Relaxed surfaces of Ca2Pb (Pnma)

Miller indices refer to the conventional cell with roughly a = 8.2 Å, b = 5.1 Å, c = 9.7 Å. A slab's termination, or an adsorbate's site, needn't be the most stable one. Unless it was free, the lattice is the bulk crystal's, which may come from another functional.

A (100) slab (16 Ca and 8 Pb atoms), relaxed in r2SCAN:
24
Lattice="5.112 0 0 0 9.5783 0 0 0 30.6685" pbc="T T F"
Ca 1.278 6.524 7.915
Ca 1.278 0.73 8.417
Pb 3.834 8.348 9.027
Pb 1.278 3.648 9.483
Ca 3.834 5.266 10.184
Ca 3.834 1.636 11.05
Ca 1.278 7.709 11.529
Ca 1.278 4.005 12.678
Pb 1.278 0.899 13.273
Pb 3.834 5.81 13.404
Ca 3.834 8.869 14.127
Ca 3.834 3.008 15.192
Ca 1.278 6.571 15.477
Ca 1.278 0.71 16.542
Pb 1.278 3.768 17.265
Pb 3.834 8.68 17.396
Ca 3.834 5.574 17.99
Ca 3.834 1.87 19.139
Ca 1.278 7.942 19.618
Ca 1.278 4.312 20.484
Pb 3.834 5.93 21.186
Pb 1.278 1.23 21.641
Ca 3.834 8.848 22.252
Ca 3.834 3.054 22.753

A (100) slab (16 Ca and 8 Pb atoms), relaxed in r2SCAN:
24
Lattice="5.112 0 0 0 9.5783 0 0 0 31.3422" pbc="T T F"
Ca 3.834 2.313 7.996
Ca 1.278 4.749 8.708
Pb 1.278 1.398 9.508
Pb 3.834 5.718 9.917
Ca 3.834 8.836 10.037
Ca 3.834 3.019 11.562
Ca 1.278 6.446 11.913
Ca 1.278 0.64 12.711
Pb 3.834 8.524 13.461
Pb 1.278 3.625 13.778
Ca 3.834 5.435 14.398
Ca 3.834 1.696 15.488
Ca 1.278 7.882 15.855
Ca 1.278 4.143 16.944
Pb 3.834 5.954 17.564
Pb 1.278 1.054 17.881
Ca 3.834 8.939 18.632
Ca 3.834 3.132 19.429
Ca 1.278 6.559 19.78
Ca 1.278 0.742 21.305
Pb 1.278 3.861 21.426
Pb 3.834 8.18 21.834
Ca 3.834 4.829 22.635
Ca 1.278 7.265 23.346

A (001) slab (16 Ca and 8 Pb atoms), relaxed in r2SCAN:
24
Lattice="5.112 0 0 0 7.9927 0 0 0 32.9106" pbc="T T F"
Ca 3.834 0.196 7.793
Pb 1.278 1.918 8.339
Ca 1.278 5.094 8.514
Ca 3.834 2.81 10.011
Pb 3.834 6.011 10.226
Ca 1.278 0.135 11.041
Ca 1.278 4.097 12.326
Pb 3.834 1.972 13.077
Ca 3.834 6.704 13.351
Ca 1.278 1.227 14.771
Pb 1.278 5.978 15.066
Ca 3.834 3.812 15.835
Ca 3.834 7.808 17.075
Pb 1.278 1.982 17.845
Ca 1.278 5.224 18.14
Ca 3.834 2.707 19.56
Pb 3.834 5.968 19.833
Ca 1.278 0.1 20.584
Ca 1.278 4.131 21.869
Pb 3.834 2.015 22.685
Ca 3.834 6.807 22.9
Ca 1.278 1.098 24.397
Pb 1.278 5.915 24.572
Ca 3.834 4.193 25.118

A (101) slab (16 Ca and 8 Pb atoms), relaxed in r2SCAN:
24
Lattice="5.112 0 0 0 12.4751 0 0 0 25.5344" pbc="T T F"
Ca 3.834 11.798 7.557
Pb 1.278 9.557 7.843
Ca 3.834 3.227 8.081
Ca 1.278 6.427 8.286
Pb 1.278 1.532 8.517
Ca 3.834 8.768 9.4
Pb 3.834 5.697 10.388
Ca 1.278 11.38 10.419
Ca 1.278 3.832 10.845
Ca 3.834 1.254 11.383
Ca 1.278 7.81 11.886
Pb 3.834 10.478 12.169
Pb 1.278 1.998 13.365
Ca 3.834 4.665 13.648
Ca 1.278 11.221 14.151
Ca 3.834 8.643 14.69
Ca 3.834 1.095 15.116
Pb 1.278 6.778 15.147
Ca 1.278 3.707 16.135
Pb 3.834 10.943 17.018
Ca 3.834 6.048 17.249
Ca 1.278 9.248 17.454
Pb 3.834 2.918 17.691
Ca 1.278 0.677 17.978

A (210) slab (32 Ca and 16 Pb atoms), relaxed in r2SCAN:
48
Lattice="9.5783 0 0 0 12.9774 0 0 0 26.0473" pbc="T T F"
Pb 3.654 2.73 7.603
Pb 1.135 9.219 7.603
Ca 1.755 5.989 7.801
Ca 3.034 12.478 7.801
Ca 0.646 2.429 8.031
Ca 4.143 8.917 8.031
Ca 5.532 5.089 8.209
Ca 8.835 11.578 8.209
Ca 6.336 1.656 9.079
Pb 8.515 4.828 9.106
Ca 8.032 8.145 9.079
Pb 5.853 11.317 9.106
Pb 0.914 0.25 10.451
Pb 3.876 6.739 10.451
Ca 3.081 3.465 10.788
Ca 1.708 9.954 10.788
Ca 0.759 6.35 11.272
Ca 4.03 12.839 11.272
Ca 8.928 2.767 11.574
Ca 5.44 9.256 11.574
Ca 6.543 5.577 11.975
Ca 7.825 12.066 11.975
Pb 5.898 2.217 12.331
Pb 8.47 8.705 12.331
Pb 1.108 4.272 13.717
Pb 3.681 10.761 13.717
Ca 1.753 0.912 14.072
Ca 3.036 7.401 14.072
Ca 4.139 3.722 14.473
Ca 0.65 10.211 14.473
Ca 5.548 0.139 14.775
Ca 8.82 6.628 14.775
Ca 7.87 3.023 15.259
Ca 6.497 9.512 15.259
Pb 5.703 6.238 15.596
Pb 8.665 12.727 15.596
Pb 3.726 1.66 16.941
Pb 1.064 8.149 16.941
Ca 1.547 4.833 16.968
Ca 3.242 11.321 16.968
Ca 0.743 1.4 17.838
Ca 4.046 7.888 17.838
Ca 5.435 4.06 18.016
Ca 8.933 10.549 18.016
Ca 6.545 0.499 18.246
Ca 7.823 6.988 18.246
Pb 8.443 3.759 18.444
Pb 5.924 10.247 18.444

A (111) slab (24 Ca and 12 Pb atoms), relaxed in r2SCAN:
36
Lattice="9.4877 0 0 2.7544 10.5019 0 0 0 26.9688" pbc="T T F"
Ca 9.73 9.628 8.029
Ca 8.377 3.929 8.236
Ca 11.005 6.337 8.381
Pb 7.952 7.01 9.047
Pb 6.288 1.855 9.154
Ca 4.837 4.653 9.6
Ca 3.275 0.712 9.686
Pb 2.99 8.778 9.735
Pb 1.681 3.581 9.926
Ca 9.139 1.218 10.693
Ca 5.685 7.868 11.136
Ca 9.229 8.947 11.403
Ca 2.303 6.272 11.686
Ca 8.313 4.909 11.918
Ca 5.729 2.186 12.179
Pb 5.12 5.252 12.912
Pb 6.478 10.37 13.069
Ca 2.165 2.824 13.204
Ca 3.344 9.444 13.765
Pb 8.518 1.898 13.899
Pb 9.876 7.016 14.057
Ca 9.267 10.082 14.79
Ca 6.684 7.359 15.051
Ca 3.206 5.996 15.283
Ca 5.768 3.32 15.566
Ca 9.312 4.4 15.833
Ca 3.103 0.548 16.276
Pb 3.828 8.687 17.043
Pb 2.518 3.49 17.234
Ca 8.967 1.054 17.282
Ca 10.159 7.615 17.369
Pb 8.708 10.413 17.815
Pb 7.044 5.258 17.921
Ca 3.991 5.931 18.588
Ca 6.619 8.339 18.732
Ca 5.267 2.639 18.94

A (102) slab (24 Ca and 12 Pb atoms), relaxed in r2SCAN:
36
Lattice="5.112 0 0 0 18.6354 0 0 0 27.2331" pbc="T T F"
Ca 1.278 16.727 7.623
Ca 3.834 0.9 8.245
Ca 3.834 8.851 8.288
Ca 3.834 4.969 8.962
Pb 1.278 7.115 9.246
Pb 3.834 16.436 9.3
Pb 1.278 2.343 9.477
Pb 3.834 11.649 9.821
Ca 1.278 13.649 10.047
Ca 1.278 10.066 10.69
Ca 1.278 17.909 11.183
Ca 3.834 2.105 11.536
Ca 1.278 4.999 11.615
Ca 3.834 7.725 11.963
Ca 3.834 15.338 12.337
Ca 3.834 11.655 12.995
Pb 3.834 4.666 13.441
Pb 1.278 13.964 13.591
Pb 3.834 18.384 13.642
Pb 1.278 9.046 13.792
Ca 1.278 2.057 14.238
Ca 1.278 17.01 14.896
Ca 1.278 5.987 15.27
Ca 3.834 8.713 15.618
Ca 1.278 11.607 15.697
Ca 3.834 14.439 16.05
Ca 3.834 3.646 16.543
Ca 3.834 0.063 17.186
Pb 1.278 2.063 17.412
Pb 3.834 11.369 17.756
Pb 1.278 15.912 17.933
Pb 3.834 6.597 17.987
Ca 1.278 8.743 18.271
Ca 1.278 4.861 18.945
Ca 1.278 12.812 18.989
Ca 3.834 15.621 19.61

A (112) slab (32 Ca and 16 Pb atoms), relaxed in r2SCAN:
48
Lattice="9.4877 0 0 -3.9789 12.8813 0 0 0 26.4508" pbc="T T F"
Ca -1.19 5.746 7.411
Pb 0.67 0.153 7.753
Pb 6.321 3.434 7.876
Ca 5.286 10.103 8.017
Ca 3.229 2.405 8.105
Ca 1.316 8.214 8.36
Ca 6.913 0.198 8.577
Ca -0.769 11.42 8.56
Pb 1.654 5.197 9.03
Ca -0.3 2.756 9.14
Ca 4.859 6.004 9.093
Pb -1.773 8.378 9.181
Pb 2.924 10.117 10.24
Ca 5.873 2.981 10.929
Pb 3.852 0.586 10.957
Ca -3.319 12.495 11.078
Ca -1.179 5.759 11.312
Ca 2.357 7.148 11.52
Ca 5.672 8.743 11.609
Ca 2.25 3.468 11.815
Ca -0.214 9.943 11.891
Pb 8.646 2.217 12.437
Pb 5.111 5.689 12.504
Ca 2.625 12.493 12.459
Pb 0.398 7.192 13.947
Ca 2.884 0.388 13.991
Pb -3.137 10.664 14.014
Ca 5.723 2.938 14.559
Ca 3.259 9.414 14.636
Ca -0.164 4.138 14.842
Ca 3.152 5.733 14.93
Ca 6.688 7.122 15.138
Ca 8.827 0.386 15.373
Ca -0.364 9.9 15.522
Pb 1.657 12.295 15.494
Pb 2.585 2.764 16.211
Pb 7.281 4.503 17.269
Ca 5.809 10.125 17.311
Ca 0.65 6.878 17.358
Pb 3.855 7.685 17.421
Ca 6.278 1.461 17.891
Ca -1.404 12.683 17.874
Ca 4.193 4.667 18.091
Ca 2.28 10.477 18.346
Ca 0.222 2.778 18.434
Pb -0.812 9.447 18.575
Pb 4.839 12.728 18.698
Ca 6.699 7.135 19.04
